Relaxed structures: P-1 In4Sn3O12(001) on P63mc CdS(10-10)

3 cells of In4Sn3O12(001) on 4 of CdS(10-10), with [110] along [1-210]; the film is strained by +3.1% and −5.0% in the plane and +1.9% along its normal. The learned potential PET-MAD placed the film on the substrate, for up to three pairs of terminations. DFT then relaxed up to 6 Å on each side of the interface, with the rest of the substrate held and the rest of the film rigid, and the same atoms of each slab alone.

The strained slab of P-1 In4Sn3O12(001) alone (48 In, 144 O and 36 Sn atoms), relaxed in r2SCAN+rVV10:
228
Lattice="-8.2985 0 0 -4.1492 -13.5215 0 0 0 38.4" pbc="T T F"
O -11.043 -12.856 7.336
O -6.894 -8.349 7.336
O -2.745 -3.842 7.336
O -3.981 -9.101 7.499
O -8.13 -4.593 7.499
O -3.981 -0.086 7.499
In -11.559 -11.001 7.68
In -7.41 -6.493 7.68
In -3.261 -1.986 7.68
O -9.691 -9.683 8.139
O -5.542 -5.175 8.139
O -1.393 -0.668 8.139
Sn -6.73 -12.604 8.504
Sn -2.581 -8.097 8.504
Sn -6.73 -3.589 8.504
O -5.448 -11.106 8.65
O -9.597 -6.599 8.65
O -5.448 -2.092 8.65
In -9.99 -13.456 8.963
In -5.841 -8.949 8.963
In -1.691 -4.442 8.963
O -8.358 -11.988 9.524
O -4.209 -7.481 9.524
O -8.358 -2.974 9.524
O -11.076 -11.267 9.8
O -6.926 -6.76 9.8
O -2.777 -2.253 9.8
Sn -9.306 -10.319 10.056
Sn -5.157 -5.812 10.056
Sn -1.008 -1.304 10.056
O -7.586 -9.313 10.441
O -3.437 -4.806 10.441
O -7.586 -0.298 10.441
O -6.13 -13.059 10.522
O -10.279 -8.552 10.522
O -6.13 -4.045 10.522
In -4.568 -11.577 10.816
In -8.717 -7.07 10.817
In -4.568 -2.563 10.816
O -5.061 -9.509 11.034
O -9.21 -5.002 11.034
O -5.061 -0.495 11.034
In -7.774 -12.748 11.91
In -3.625 -8.241 11.909
In -7.774 -3.734 11.909
O -8.991 -10.953 12.016
O -4.842 -6.446 12.016
O -0.693 -1.938 12.016
Sn -6.828 -9.49 12.377
Sn -2.679 -4.983 12.377
Sn -6.828 -0.476 12.377
O -11.713 -12.064 12.533
O -7.564 -7.557 12.533
O -3.415 -3.049 12.533
O -6.189 -11.368 12.559
O -10.338 -6.861 12.559
O -6.189 -2.354 12.559
O -10.852 -9.272 13.506
O -6.703 -4.765 13.506
O -2.554 -0.258 13.506
O -9.465 -13.078 13.579
O -5.316 -8.571 13.579
O -9.465 -4.064 13.579
Sn -10.208 -11.143 13.686
Sn -6.059 -6.636 13.686
Sn -1.91 -2.129 13.686
O -8.021 -9.621 14.121
O -3.872 -5.114 14.121
O -8.021 -0.607 14.121
In -5.158 -12.394 14.182
In -9.307 -7.886 14.182
In -5.158 -3.379 14.182
O -3.706 -11.124 14.99
O -7.856 -6.617 14.99
O -3.706 -2.11 14.99
In -8.271 -13.504 15.296
In -4.122 -8.996 15.296
In -8.271 -4.489 15.296
O -6.742 -12.009 15.52
O -2.593 -7.501 15.52
O -6.742 -2.994 15.52
O -9.432 -11.282 15.642
O -5.282 -6.775 15.642
O -1.133 -2.268 15.642
Sn -7.663 -10.319 16.08
Sn -3.513 -5.812 16.08
Sn -7.663 -1.305 16.08
O -5.945 -9.26 16.463
O -1.796 -4.753 16.463
O -5.945 -0.246 16.463
O -4.522 -13.186 16.766
O -8.671 -8.679 16.766
O -4.521 -4.172 16.766
In -11.194 -11.701 16.901
In -7.044 -7.194 16.901
In -2.895 -2.687 16.901
O -3.257 -9.576 17.228
O -7.407 -5.069 17.228
O -3.257 -0.561 17.228
O -7.266 -11.079 18.003
O -3.117 -6.572 18.003
O -7.266 -2.065 18.003
Sn -6.089 -12.8 18.089
Sn -10.238 -8.293 18.089
Sn -6.089 -3.785 18.089
In -5.231 -9.514 18.537
In -9.38 -5.007 18.537
In -5.231 -0.5 18.537
O -10.234 -12.082 18.725
O -6.085 -7.574 18.725
O -1.936 -3.067 18.725
O -4.593 -11.446 18.759
O -8.743 -6.939 18.759
O -4.593 -2.432 18.759
O -9.157 -9.232 19.628
O -5.008 -4.725 19.628
O -0.859 -0.217 19.628
O -7.667 -13.103 19.659
O -3.518 -8.595 19.659
O -7.667 -4.088 19.659
In -8.523 -11.166 19.847
In -4.374 -6.659 19.847
In -8.523 -2.152 19.847
Sn -11.813 -12.385 20.299
Sn -7.664 -7.878 20.299
Sn -3.515 -3.371 20.299
O -6.482 -9.594 20.383
O -2.333 -5.087 20.383
O -6.482 -0.58 20.383
O -10.495 -11.103 21.157
O -6.345 -6.595 21.157
O -2.196 -2.088 21.157
In -6.707 -13.484 21.482
In -10.856 -8.977 21.482
In -6.707 -4.47 21.482
O -5.084 -11.996 21.62
O -9.233 -7.489 21.62
O -5.084 -2.982 21.62
O -7.809 -11.415 21.92
O -3.66 -6.908 21.92
O -7.809 -2.401 21.92
Sn -6.091 -10.357 22.305
Sn -1.942 -5.85 22.305
Sn -6.091 -1.343 22.305
O -4.321 -9.395 22.742
O -8.47 -4.888 22.742
O -4.321 -0.38 22.742
O -11.162 -13.174 22.863
O -7.013 -8.667 22.863
O -2.864 -4.16 22.863
In -9.628 -11.682 23.088
In -5.479 -7.175 23.088
In -1.33 -2.668 23.088
O -10.046 -9.554 23.395
O -5.897 -5.047 23.395
O -1.748 -0.54 23.395
In -4.447 -12.79 24.203
In -8.596 -8.283 24.203
In -4.447 -3.776 24.203
O -5.729 -11.053 24.264
O -9.879 -6.546 24.264
O -5.729 -2.039 24.264
Sn -3.542 -9.536 24.698
Sn -7.691 -5.029 24.698
Sn -3.542 -0.521 24.698
O -8.431 -12.107 24.803
O -4.282 -7.599 24.803
O -8.431 -3.092 24.803
O -11.196 -11.406 24.88
O -7.047 -6.899 24.88
O -2.898 -2.392 24.88
O -7.568 -9.319 25.817
O -3.419 -4.812 25.817
O -7.568 -0.305 25.817
O -6.18 -13.126 25.89
O -10.33 -8.619 25.89
O -6.18 -4.112 25.89
Sn -6.919 -11.194 26.014
Sn -2.77 -6.687 26.014
Sn -6.919 -2.179 26.014
O -4.765 -9.726 26.378
O -8.914 -5.218 26.378
O -4.765 -0.711 26.378
In -10.13 -12.442 26.47
In -5.981 -7.935 26.47
In -1.832 -3.428 26.47
O -8.689 -11.181 27.357
O -4.54 -6.673 27.357
O -8.689 -2.166 27.357
In -9.17 -9.113 27.584
In -5.021 -4.606 27.584
In -0.872 -0.098 27.584
O -11.764 -12.135 27.872
O -7.615 -7.627 27.872
O -3.465 -3.12 27.872
O -6.163 -11.361 27.964
O -10.313 -6.854 27.964
O -6.163 -2.346 27.964
Sn -4.436 -10.363 28.335
Sn -8.585 -5.855 28.335
Sn -4.436 -1.348 28.335
O -10.97 -9.404 28.603
O -6.821 -4.897 28.603
O -2.671 -0.39 28.603
O -9.526 -13.197 28.887
O -5.377 -8.689 28.887
O -9.526 -4.182 28.887
In -7.894 -11.741 29.43
In -3.745 -7.234 29.43
In -7.894 -2.727 29.43
O -8.303 -9.582 29.732
O -4.154 -5.075 29.732
O -8.303 -0.568 29.732
Sn -11.16 -12.595 29.903
Sn -7.01 -8.088 29.903
Sn -2.861 -3.58 29.903
O -4.047 -11 30.262
O -8.196 -6.493 30.262
O -4.047 -1.986 30.262
In -10.477 -9.686 30.719
In -6.328 -5.179 30.719
In -2.179 -0.672 30.719
O -9.757 -11.585 30.911
O -5.608 -7.078 30.911
O -1.458 -2.57 30.911
O -6.834 -12.331 31.067
O -2.685 -7.824 31.067
O -6.834 -3.317 31.067

The interface (48 Cd, 48 In, 144 O, 48 S and 36 Sn atoms), relaxed in r2SCAN+rVV10:
324
Lattice="-8.2985 0 0 -4.1492 -13.5215 0 0 0 60.48" pbc="T T F"
S -10.373 -9.503 7.644
S -6.224 -9.503 7.644
S -6.224 -2.742 7.644
S -2.075 -2.742 7.644
Cd -10.37 -7.217 8.396
Cd -6.221 -7.217 8.396
Cd -6.221 -0.456 8.396
Cd -2.071 -0.456 8.396
Cd -8.298 -10.157 8.884
Cd -4.149 -10.157 8.884
Cd -8.298 -3.396 8.884
Cd -4.149 -3.396 8.884
S -8.297 -12.747 9.033
S -4.147 -12.747 9.033
S -8.297 -5.986 9.033
S -4.147 -5.986 9.033
S -8.298 -9.345 11.35
S -4.149 -9.345 11.35
S -8.298 -2.584 11.35
S -4.149 -2.584 11.35
Cd -8.298 -6.808 11.452
Cd -4.149 -6.808 11.452
Cd -8.298 -0.048 11.452
Cd -4.149 -0.048 11.452
S -10.373 -12.679 12.576
S -6.224 -12.679 12.576
Cd -10.373 -10.138 12.576
Cd -6.224 -10.138 12.576
S -6.224 -5.918 12.576
S -2.075 -5.918 12.576
Cd -6.224 -3.378 12.576
Cd -2.075 -3.378 12.576
Cd -10.373 -13.519 14.972
Cd -6.224 -13.519 14.972
S -10.373 -9.299 14.972
S -6.224 -9.299 14.972
Cd -6.224 -6.758 14.972
Cd -2.075 -6.758 14.972
S -6.224 -2.538 14.972
S -2.075 -2.538 14.972
S -8.298 -12.679 16.17
S -4.149 -12.679 16.17
Cd -8.299 -10.138 16.17
Cd -4.149 -10.138 16.17
S -8.298 -5.918 16.17
S -4.149 -5.918 16.17
Cd -8.299 -3.378 16.17
Cd -4.149 -3.378 16.17
Cd -8.299 -13.519 18.565
Cd -4.149 -13.519 18.565
S -8.299 -9.299 18.565
S -4.149 -9.299 18.565
Cd -8.299 -6.758 18.565
Cd -4.149 -6.758 18.565
S -8.298 -2.538 18.565
S -4.149 -2.538 18.565
S -10.373 -12.679 19.763
S -6.224 -12.679 19.763
Cd -10.373 -10.138 19.763
Cd -6.224 -10.138 19.763
S -6.224 -5.918 19.763
S -2.075 -5.918 19.763
Cd -6.224 -3.378 19.763
Cd -2.075 -3.378 19.763
Cd -10.373 -13.519 22.159
Cd -6.224 -13.519 22.159
S -10.373 -9.299 22.159
S -6.224 -9.299 22.159
Cd -6.224 -6.758 22.159
Cd -2.075 -6.758 22.159
S -6.224 -2.538 22.159
S -2.075 -2.538 22.159
Cd -8.306 -10.354 23.248
Cd -4.16 -10.172 23.248
S -8.3 -5.796 23.165
S -4.156 -12.685 23.27
S -4.161 -5.805 23.301
Cd -8.32 -3.27 23.387
Cd -4.129 -3.242 23.464
S -8.318 -12.863 23.571
Cd -8.405 -6.877 25.371
S -3.787 -9.231 25.506
Cd -4.216 -13.478 25.632
S -8.061 -9.38 25.593
Cd -4.061 -6.728 25.65
S -8.149 -2.493 25.795
S -3.945 -2.596 26.045
Cd -4.352 -0.044 26.316
Cd -6.155 -3.963 26.422
S -6.257 -12.299 26.698
Cd -5.872 -9.396 26.85
S -6.349 -6.471 26.825
S -1.99 -6.004 26.828
Cd -10.083 -9.968 26.907
S -10.743 -12.434 27.088
Cd -1.433 -3.608 27.397
O -5.777 -12.746 28.278
O -5.788 -3.698 28.522
O -9.919 -8.614 28.575
In -8.467 -7.001 28.712
O -4.572 -9.472 28.776
In -4.197 -2.462 28.838
O -4.287 -0.387 28.756
In -4.051 -11.522 28.877
O -8.467 -4.883 28.877
O -2.373 -3.127 29.5
O -8.021 -10.902 29.742
Sn -7.21 -12.731 29.881
Sn -3.126 -8.257 29.866
O -3.9 -6.403 29.91
Sn -7.18 -3.781 29.936
O -7.861 -1.903 29.898
O -6.988 -7.578 30.079
In -6.406 -9.552 30.323
O -11.11 -12.097 30.404
In -2.245 -5.041 30.358
In -6.283 -0.551 30.454
O -5.465 -11.413 30.567
O -9.614 -6.864 30.592
O -5.155 -2.287 30.756
O -1.873 -0.203 31.23
O -8.7 -13.018 31.367
O -10.338 -9.161 31.436
O -4.68 -8.599 31.353
In -5.532 -6.633 31.41
O -6.091 -4.638 31.448
O -8.793 -4.051 31.394
In -9.518 -11.044 31.468
In -1.186 -2.084 31.458
O -7.614 -9.475 32.149
Sn -4.638 -12.363 32.187
Sn -8.862 -7.847 32.201
O -3.301 -4.813 32.191
O -7.554 -0.482 32.217
Sn -4.681 -3.353 32.394
O -7.481 -6.54 32.834
O -11.659 -11.025 32.911
O -3.261 -2.001 32.853
In -3.76 -8.923 33.218
In -7.911 -13.427 33.252
O -6.291 -11.954 33.336
In -7.925 -4.423 33.252
O -10.432 -7.426 33.417
O -6.302 -2.933 33.481
O -8.977 -11.345 33.621
O -4.831 -6.798 33.567
O -8.97 -2.343 33.635
Sn -7.276 -10.298 34.071
Sn -3.122 -5.793 34.068
Sn -7.298 -1.277 34.113
O -5.514 -9.313 34.487
O -9.664 -4.806 34.487
O -5.514 -0.299 34.487
O -4.057 -13.092 34.608
O -8.206 -8.585 34.608
O -4.057 -4.078 34.608
In -10.822 -11.6 34.833
In -6.673 -7.093 34.833
In -2.523 -2.586 34.833
O -2.942 -9.473 35.14
O -7.091 -4.965 35.14
O -2.942 -0.458 35.14
In -5.641 -12.708 35.948
In -9.79 -8.201 35.948
In -5.64 -3.694 35.948
O -6.923 -10.971 36.009
O -2.774 -6.464 36.009
O -6.923 -1.957 36.009
Sn -4.736 -9.454 36.443
Sn -8.885 -4.947 36.443
Sn -4.736 -0.44 36.443
O -9.625 -12.025 36.548
O -5.476 -7.518 36.548
O -1.327 -3.011 36.548
O -4.091 -11.325 36.625
O -8.241 -6.817 36.625
O -4.091 -2.31 36.625
O -7.374 -13.044 37.635
O -8.761 -9.238 37.562
O -3.225 -8.537 37.635
O -4.612 -4.731 37.562
O -7.374 -4.03 37.635
O -0.463 -0.223 37.562
Sn -8.117 -11.109 37.741
Sn -3.968 -6.602 37.741
Sn -8.117 -2.094 37.741
In -11.366 -12.359 38.238
O -5.93 -9.587 38.177
In -7.216 -7.852 38.238
O -1.781 -5.08 38.177
In -3.067 -3.345 38.238
O -5.93 -0.573 38.177
O -9.914 -11.09 39.045
O -5.765 -6.583 39.045
O -1.615 -2.076 39.045
In -6.18 -13.469 39.352
In -10.329 -8.962 39.352
In -6.18 -4.455 39.352
O -4.651 -11.974 39.576
O -8.8 -7.467 39.576
O -4.651 -2.96 39.576
O -7.341 -11.248 39.697
O -3.191 -6.74 39.697
O -7.341 -2.233 39.697
Sn -5.572 -10.285 40.135
Sn -9.721 -5.778 40.135
Sn -5.572 -1.271 40.135
O -3.854 -9.226 40.519
O -8.003 -4.719 40.519
O -3.854 -0.212 40.519
O -10.729 -13.152 40.821
O -6.58 -8.645 40.821
O -2.431 -4.137 40.821
In -9.103 -11.667 40.956
In -4.954 -7.159 40.956
In -9.103 -2.652 40.956
O -9.465 -9.541 41.283
O -5.316 -5.034 41.283
O -1.166 -0.527 41.283
Sn -3.998 -12.766 42.145
O -5.176 -11.045 42.058
Sn -8.147 -8.258 42.145
O -9.325 -6.538 42.058
Sn -3.998 -3.751 42.145
O -5.176 -2.031 42.058
In -3.14 -9.48 42.592
In -7.289 -4.972 42.592
In -3.14 -0.465 42.592
O -8.143 -12.047 42.781
O -10.801 -11.412 42.815
O -3.994 -7.54 42.781
O -6.652 -6.905 42.815
O -8.143 -3.033 42.781
O -2.502 -2.397 42.815
O -5.576 -13.068 43.714
O -7.067 -9.198 43.684
O -9.725 -8.561 43.714
O -2.917 -4.69 43.684
O -5.576 -4.054 43.714
O -7.066 -0.183 43.684
In -6.432 -11.132 43.903
In -2.283 -6.624 43.903
In -6.432 -2.117 43.903
Sn -9.722 -12.351 44.354
O -4.391 -9.56 44.439
Sn -5.573 -7.844 44.354
O -8.54 -5.053 44.439
Sn -1.424 -3.336 44.354
O -4.391 -0.545 44.439
O -8.404 -11.068 45.212
O -4.254 -6.561 45.212
O -8.404 -2.054 45.212
In -4.616 -13.45 45.537
In -8.765 -8.943 45.537
In -4.616 -4.435 45.537
O -11.291 -11.962 45.676
O -7.142 -7.455 45.676
O -2.993 -2.948 45.676
O -5.718 -11.381 45.975
O -9.867 -6.874 45.975
O -5.718 -2.366 45.975
Sn -4 -10.323 46.361
Sn -8.149 -5.815 46.361
Sn -4 -1.308 46.361
O -10.528 -9.36 46.798
O -6.379 -4.853 46.798
O -2.23 -0.346 46.798
O -9.071 -13.14 46.919
O -4.922 -8.632 46.919
O -9.071 -4.125 46.919
In -7.537 -11.648 47.144
In -3.388 -7.141 47.144
In -7.537 -2.633 47.144
O -7.951 -9.536 47.453
O -3.802 -5.028 47.453
O -7.951 -0.521 47.453
In -10.655 -12.758 48.277
O -3.676 -11.058 48.32
In -6.505 -8.251 48.277
O -7.825 -6.551 48.32
In -2.356 -3.744 48.277
O -3.676 -2.044 48.32
Sn -9.716 -9.474 48.703
Sn -5.567 -4.967 48.703
Sn -1.418 -0.46 48.703
O -6.366 -12.082 48.851
O -10.515 -7.575 48.851
O -6.366 -3.068 48.851
O -9.144 -11.354 48.993
O -4.995 -6.847 48.993
O -0.845 -2.34 48.993
O -5.413 -9.301 49.816
O -9.563 -4.794 49.816
O -5.413 -0.286 49.816
O -4.108 -13.102 49.95
O -8.257 -8.595 49.95
O -4.108 -4.088 49.95
Sn -4.89 -11.186 50.139
Sn -9.039 -6.679 50.139
Sn -4.89 -2.172 50.139
O -10.88 -9.615 50.436
O -6.731 -5.108 50.436
O -2.581 -0.6 50.436
In -8.045 -12.428 50.508
In -3.896 -7.92 50.508
In -8.045 -3.413 50.508
O -6.63 -11.146 51.362
O -2.481 -6.639 51.362
O -6.63 -2.132 51.362
In -7.178 -9.132 51.717
In -3.029 -4.625 51.717
In -7.178 -0.118 51.717
O -3.833 -11.362 51.99
O -7.982 -6.855 51.99
O -3.832 -2.348 51.99
O -9.584 -12.43 52.069
Sn -10.322 -10.573 52.111
O -5.435 -7.923 52.069
Sn -6.173 -6.066 52.111
O -1.286 -3.416 52.069
Sn -2.024 -1.559 52.111
O -8.879 -9.575 52.87
O -4.73 -5.067 52.87
O -0.581 -0.56 52.87

The strained slab of P-1 In4Sn3O12(001) alone (48 In, 144 O and 36 Sn atoms), relaxed in r2SCAN+rVV10:
228
Lattice="-8.2985 0 0 -4.1492 -13.5215 0 0 0 38.4" pbc="T T F"
O -5.774 -12.763 6.992
O -9.924 -8.256 6.992
O -5.774 -3.748 6.992
O -4.408 -9.499 7.463
O -8.557 -4.992 7.463
O -4.408 -0.484 7.463
In -4.266 -11.551 7.555
In -8.415 -7.044 7.555
In -4.266 -2.537 7.555
Sn -7.207 -12.785 8.358
O -7.876 -10.886 8.422
Sn -3.058 -8.278 8.358
O -3.727 -6.378 8.422
Sn -7.207 -3.771 8.358
O -7.876 -1.871 8.422
O -10.846 -12.05 8.503
O -6.697 -7.543 8.504
O -2.548 -3.036 8.503
In -6.272 -9.525 8.92
In -2.123 -5.018 8.92
In -6.272 -0.511 8.92
O -5.32 -11.311 9.399
O -9.469 -6.803 9.399
O -5.319 -2.296 9.399
O -8.731 -12.998 9.937
In -9.498 -11.051 9.913
O -4.582 -8.491 9.937
In -5.349 -6.544 9.913
O -8.731 -3.984 9.937
In -1.2 -2.037 9.913
O -10.273 -9.165 9.97
O -6.124 -4.657 9.97
O -1.974 -0.15 9.97
O -7.515 -9.396 10.746
O -3.365 -4.888 10.746
O -7.514 -0.382 10.746
Sn -4.712 -12.393 10.94
Sn -8.862 -7.886 10.94
Sn -4.713 -3.379 10.94
O -11.647 -11.035 11.473
O -7.497 -6.528 11.473
O -3.348 -2.021 11.473
In -7.926 -13.443 11.776
In -3.777 -8.936 11.776
In -7.926 -4.429 11.777
O -6.313 -11.971 12.08
O -10.462 -7.464 12.08
O -6.313 -2.957 12.08
O -8.996 -11.302 12.167
O -4.847 -6.795 12.167
O -8.996 -2.288 12.167
Sn -7.3 -10.293 12.627
Sn -3.151 -5.785 12.628
Sn -7.3 -1.278 12.628
O -5.537 -9.304 13.046
O -9.686 -4.796 13.046
O -5.537 -0.289 13.046
O -4.08 -13.083 13.167
O -8.229 -8.576 13.167
O -4.08 -4.069 13.167
In -10.845 -11.591 13.392
In -6.695 -7.084 13.392
In -2.546 -2.576 13.392
O -2.964 -9.463 13.698
O -7.113 -4.956 13.698
O -2.964 -0.449 13.698
In -5.663 -12.699 14.507
In -9.812 -8.192 14.507
In -5.663 -3.685 14.507
O -6.946 -10.962 14.567
O -2.796 -6.455 14.567
O -6.946 -1.948 14.567
Sn -4.758 -9.445 15.002
Sn -8.907 -4.937 15.002
Sn -4.758 -0.43 15.002
O -9.648 -12.015 15.107
O -5.498 -7.508 15.107
O -1.349 -3.001 15.107
O -4.114 -11.315 15.184
O -8.263 -6.808 15.184
O -4.114 -2.301 15.184
O -8.784 -9.228 16.121
O -4.635 -4.721 16.121
O -0.486 -0.214 16.121
O -7.396 -13.035 16.194
O -3.247 -8.528 16.194
O -7.396 -4.02 16.194
Sn -8.14 -11.1 16.3
Sn -3.991 -6.592 16.3
Sn -8.14 -2.085 16.3
O -5.953 -9.578 16.736
O -1.804 -5.071 16.736
O -5.953 -0.564 16.736
In -11.388 -12.35 16.797
In -7.239 -7.843 16.797
In -3.09 -3.336 16.797
O -9.937 -11.081 17.604
O -5.787 -6.574 17.604
O -1.638 -2.067 17.604
In -6.202 -13.46 17.91
In -10.352 -8.953 17.91
In -6.202 -4.446 17.91
O -4.674 -11.965 18.135
O -8.823 -7.458 18.135
O -4.674 -2.951 18.135
O -7.363 -11.238 18.256
O -3.214 -6.731 18.256
O -7.363 -2.224 18.256
Sn -5.594 -10.276 18.694
Sn -9.744 -5.769 18.694
Sn -5.594 -1.261 18.694
O -3.877 -9.217 19.078
O -8.026 -4.71 19.078
O -3.877 -0.202 19.078
O -10.752 -13.142 19.38
O -6.603 -8.635 19.38
O -2.453 -4.128 19.38
In -9.126 -11.657 19.515
In -4.976 -7.15 19.515
In -0.827 -2.643 19.515
O -9.488 -9.532 19.842
O -5.338 -5.025 19.842
O -1.189 -0.518 19.842
O -5.198 -11.036 20.617
O -9.348 -6.529 20.617
O -5.198 -2.022 20.617
Sn -4.021 -12.756 20.703
Sn -8.17 -8.249 20.703
Sn -4.021 -3.742 20.703
In -3.163 -9.47 21.151
In -7.312 -4.963 21.151
In -3.163 -0.456 21.151
O -8.166 -12.038 21.34
O -4.017 -7.531 21.34
O -8.166 -3.024 21.34
O -10.824 -11.402 21.373
O -6.674 -6.895 21.373
O -2.525 -2.388 21.373
O -7.089 -9.188 22.243
O -2.94 -4.681 22.243
O -7.089 -0.174 22.243
O -5.599 -13.059 22.273
O -9.748 -8.552 22.273
O -5.599 -4.045 22.273
In -6.455 -11.122 22.462
In -2.305 -6.615 22.462
In -6.455 -2.108 22.462
Sn -9.745 -12.341 22.913
Sn -5.596 -7.834 22.913
Sn -1.447 -3.327 22.913
O -4.414 -9.551 22.997
O -8.563 -5.043 22.997
O -4.414 -0.536 22.997
O -8.426 -11.059 23.771
O -4.277 -6.552 23.771
O -8.426 -2.045 23.771
In -4.639 -13.44 24.096
In -8.788 -8.933 24.096
In -4.639 -4.426 24.096
O -11.314 -11.953 24.234
O -7.165 -7.446 24.234
O -3.015 -2.938 24.234
O -5.741 -11.372 24.534
O -9.89 -6.864 24.534
O -5.741 -2.357 24.534
Sn -4.023 -10.313 24.919
Sn -8.172 -5.806 24.919
Sn -4.023 -1.299 24.919
O -10.551 -9.351 25.357
O -6.402 -4.844 25.357
O -2.253 -0.337 25.357
O -9.094 -13.13 25.477
O -4.944 -8.623 25.477
O -9.094 -4.116 25.477
In -7.56 -11.638 25.703
In -3.411 -7.131 25.703
In -7.56 -2.624 25.703
O -7.974 -9.526 26.012
O -3.824 -5.019 26.012
O -7.974 -0.512 26.012
In -10.677 -12.749 26.835
In -6.528 -8.242 26.835
In -2.379 -3.735 26.835
O -3.699 -11.049 26.879
O -7.848 -6.542 26.879
O -3.699 -2.035 26.879
Sn -9.739 -9.465 27.262
Sn -5.59 -4.958 27.262
Sn -1.441 -0.451 27.262
O -6.388 -12.073 27.41
O -10.538 -7.566 27.41
O -6.388 -3.059 27.41
O -9.167 -11.345 27.552
O -5.017 -6.838 27.552
O -0.868 -2.33 27.552
O -5.436 -9.291 28.375
O -9.585 -4.784 28.375
O -5.436 -0.277 28.375
O -4.13 -13.093 28.509
O -8.28 -8.585 28.509
O -4.13 -4.078 28.509
Sn -4.912 -11.177 28.698
Sn -9.062 -6.67 28.698
Sn -4.912 -2.162 28.698
O -10.902 -9.605 28.995
O -6.753 -5.098 28.995
O -2.604 -0.591 28.995
In -8.068 -12.418 29.067
In -3.919 -7.911 29.067
In -8.068 -3.404 29.067
O -6.653 -11.137 29.921
O -2.503 -6.63 29.921
O -6.652 -2.123 29.921
In -7.201 -9.123 30.275
In -3.052 -4.616 30.275
In -7.201 -0.109 30.275
O -3.855 -11.353 30.549
O -8.004 -6.846 30.549
O -3.855 -2.339 30.549
O -9.607 -12.421 30.627
O -5.458 -7.914 30.627
O -1.308 -3.407 30.627
Sn -10.345 -10.564 30.67
Sn -6.196 -6.057 30.67
Sn -2.046 -1.55 30.67
O -8.902 -9.565 31.429
O -4.753 -5.058 31.429
O -0.604 -0.551 31.429
